Relaxed structures: P6/mmm YGa2(10-11) on I-42d CdGeAs2(110)

4 cells of YGa2(10-11) on 2 of CdGeAs2(110), with [1-210] along [1-10]; the film is strained by +3.0% and +1.2% in the plane and −1.1% along its normal. The learned potential PET-MAD placed the film on the substrate, for up to three pairs of terminations. DFT then relaxed up to 6 Å on each side of the interface, with the rest of the substrate held and the rest of the film rigid, and the same atoms of each slab alone.

The interface (44 As, 22 Cd, 40 Ga, 22 Ge and 20 Y atoms), relaxed in r2SCAN+rVV10:
148
Lattice="5.0494 6.7489 0 -9.0204 6.7489 0 0 0 48" pbc="T T F"
As -4.44 6.119 6.559
As 2.595 6.119 6.559
As -0.196 2.528 6.978
As -2.182 9.277 6.978
Cd -4.831 3.675 7.432
Cd 2.204 3.675 7.432
Ge -2.47 6.912 7.485
Ge 4.565 6.912 7.485
As -0.9 5.865 8.981
Cd -5.416 6.717 9.001
Cd 1.619 6.717 9.001
As -2.886 12.614 8.981
Ge -1.026 3.418 9.09
Ge -3.011 10.167 9.09
As -3.326 2.598 9.278
As -5.312 9.347 9.278
As 0.17 2.644 11.102
As -1.815 9.393 11.102
Cd 0.008 0.012 11.239
Ge 2.498 3.364 11.238
Cd -1.978 6.761 11.239
Ge 0.513 10.113 11.238
As -4.446 5.811 11.32
As 2.589 5.811 11.32
As -5.441 9.183 13.21
As 1.594 9.183 13.21
Cd -0.993 3.374 13.33
Ge -5.503 6.749 13.33
Ge 1.532 6.749 13.33
Cd -2.978 10.123 13.33
As -7.821 6.002 13.451
As -0.786 6.002 13.451
As -4.303 6.002 15.317
As 2.732 6.002 15.317
Ge 0 0 15.438
Cd -4.51 3.374 15.438
Cd 2.525 3.374 15.438
Ge -1.985 6.749 15.438
As 0.062 2.434 15.558
As -1.923 9.183 15.558
As -0.93 5.809 17.424
As -2.916 12.557 17.424
Ge -0.993 3.374 17.545
Cd -5.503 6.749 17.545
Cd 1.532 6.749 17.545
Ge -2.978 10.123 17.545
As -3.31 2.628 17.666
As -5.296 9.377 17.666
As 0.207 2.628 19.531
As -1.778 9.377 19.531
Cd 0 0 19.652
Ge -4.51 3.374 19.652
Ge 2.525 3.374 19.652
Cd -1.985 6.749 19.652
As -4.448 5.809 19.773
As 2.587 5.809 19.773
As -5.441 9.183 21.638
As 1.594 9.183 21.638
Cd -0.993 3.374 21.759
Ge -5.503 6.749 21.759
Ge 1.532 6.749 21.759
Cd -2.978 10.123 21.759
As -7.821 6.002 21.88
As -0.786 6.002 21.88
Cd 2.419 3.366 23.797
As -4.297 6.012 23.755
As 2.707 5.977 23.76
Ge -1.967 6.751 23.846
Cd 0.427 10.148 23.794
Ge -3.995 13.449 23.861
As 0.002 2.39 24.025
As -1.992 9.16 24.05
As -0.757 5.871 25.749
As -2.919 12.345 25.76
As -3.326 2.846 26.025
Cd -5.513 6.585 26.029
Cd 1.7 6.971 25.983
Ge -0.921 3.442 26.055
As -5.533 9.272 26.057
Ge -3.191 9.889 26.062
Cd -2.113 6.285 27.891
Cd -8.605 6.738 27.969
Ge 0.437 9.725 28.018
Ge -6.128 10.397 28.107
As 0.348 3.219 28.227
As -2.509 8.951 28.284
As -4.913 5.473 28.363
As 2.844 6.727 28.37
Ga -0.987 4.734 29.792
Ga -6.735 6.41 29.828
Ga 1.517 8.171 29.842
Ga -4.197 9.786 29.873
Y -0.412 1.543 30.451
Y 2.159 4.954 30.492
Y -3.555 6.74 30.535
Y -0.976 10.128 30.462
Ga -0.218 6.807 30.925
Ga -6.003 8.462 30.925
Ga -2.644 3.393 31.037
Ga -3.416 11.825 30.992
Ga 1.629 2.764 32.617
Ga -4.134 4.496 32.606
Ga 4.129 6.166 32.581
Ga -1.602 7.857 32.612
Y -0.914 4.737 33.11
Y -6.709 6.396 33.106
Y 1.59 8.073 33.121
Y -4.193 9.75 33.102
Ga -0.258 1.558 33.568
Ga 2.309 4.895 33.609
Ga -3.471 6.62 33.6
Ga -0.93 9.988 33.597
Ga -1.561 2.548 35.354
Ga 0.964 5.922 35.354
Ga -4.809 7.609 35.354
Ga -2.284 10.984 35.354
Y 1.631 2.789 35.801
Y -4.141 4.476 35.801
Y 4.156 6.163 35.801
Y -1.616 7.851 35.801
Ga -0.95 4.721 36.248
Ga -6.723 6.408 36.248
Ga 1.574 8.095 36.248
Ga -4.198 9.783 36.248
Ga -2.242 5.686 38.042
Ga -8.015 7.374 38.042
Ga 0.282 9.061 38.042
Ga -5.49 10.748 38.042
Y -1.548 2.535 38.444
Y 0.977 5.91 38.444
Y -4.796 7.597 38.444
Y -2.271 10.971 38.444
Ga 1.549 2.849 38.925
Ga -4.223 4.536 38.925
Ga 4.074 6.223 38.925
Ga -1.699 7.911 38.925
Ga 0.286 3.794 40.88
Ga -5.487 5.482 40.88
Ga 2.811 7.169 40.88
Ga -2.962 8.856 40.88
Y -2.306 5.733 41.1
Y -8.079 7.42 41.1
Y 0.218 9.107 41.1
Y -5.554 10.794 41.1
Ga -1.919 2.811 41.486
Ga 0.606 6.185 41.486
Ga -5.167 7.873 41.486
Ga -2.642 11.247 41.486

The strained slab of P6/mmm YGa2(10-11) alone (40 Ga and 20 Y atoms), relaxed in r2SCAN+rVV10:
60
Lattice="5.0494 6.7489 0 -9.0204 6.7489 0 0 0 25.6" pbc="T T F"
Ga -0.598 4.431 7.071
Ga -6.371 6.119 7.071
Ga 1.927 7.806 7.07
Ga -3.846 9.493 7.07
Y -0.2 1.502 7.478
Y 2.325 4.876 7.478
Y -3.448 6.563 7.478
Y -0.923 9.938 7.477
Ga -2.748 3.408 7.763
Ga -0.222 6.782 7.763
Ga -5.995 8.47 7.764
Ga -3.471 11.844 7.764
Ga 1.684 2.724 9.62
Ga -4.089 4.411 9.62
Ga 4.208 6.098 9.62
Ga -1.564 7.786 9.619
Y -0.943 4.689 10.139
Y -6.714 6.377 10.138
Y 1.584 8.064 10.138
Y -4.19 9.75 10.138
Ga -0.201 1.502 10.594
Ga 2.324 4.877 10.594
Ga -3.448 6.564 10.595
Ga -0.923 9.937 10.596
Ga -1.533 2.501 12.354
Ga 0.992 5.876 12.354
Ga -4.781 7.563 12.354
Ga -2.256 10.937 12.354
Y 1.659 2.743 12.801
Y -4.114 4.43 12.801
Y 4.184 6.117 12.801
Y -1.589 7.804 12.801
Ga -0.923 4.675 13.248
Ga -6.695 6.362 13.248
Ga 1.602 8.049 13.248
Ga -4.171 9.736 13.248
Ga -2.215 5.64 15.042
Ga -7.987 7.327 15.042
Ga 0.31 9.014 15.042
Ga -5.463 10.702 15.042
Y -1.52 2.489 15.444
Y 1.004 5.863 15.444
Y -4.768 7.551 15.444
Y -2.244 10.925 15.444
Ga 1.577 2.803 15.925
Ga -4.196 4.49 15.925
Ga 4.102 6.177 15.925
Ga -1.671 7.864 15.925
Ga 0.314 3.748 17.88
Ga -5.459 5.435 17.88
Ga 2.838 7.122 17.88
Ga -2.934 8.81 17.88
Y -2.279 5.686 18.1
Y -8.051 7.374 18.1
Y 0.246 9.061 18.1
Y -5.527 10.748 18.1
Ga -1.891 2.765 18.486
Ga 0.633 6.139 18.486
Ga -5.139 7.826 18.486
Ga -2.615 11.201 18.486
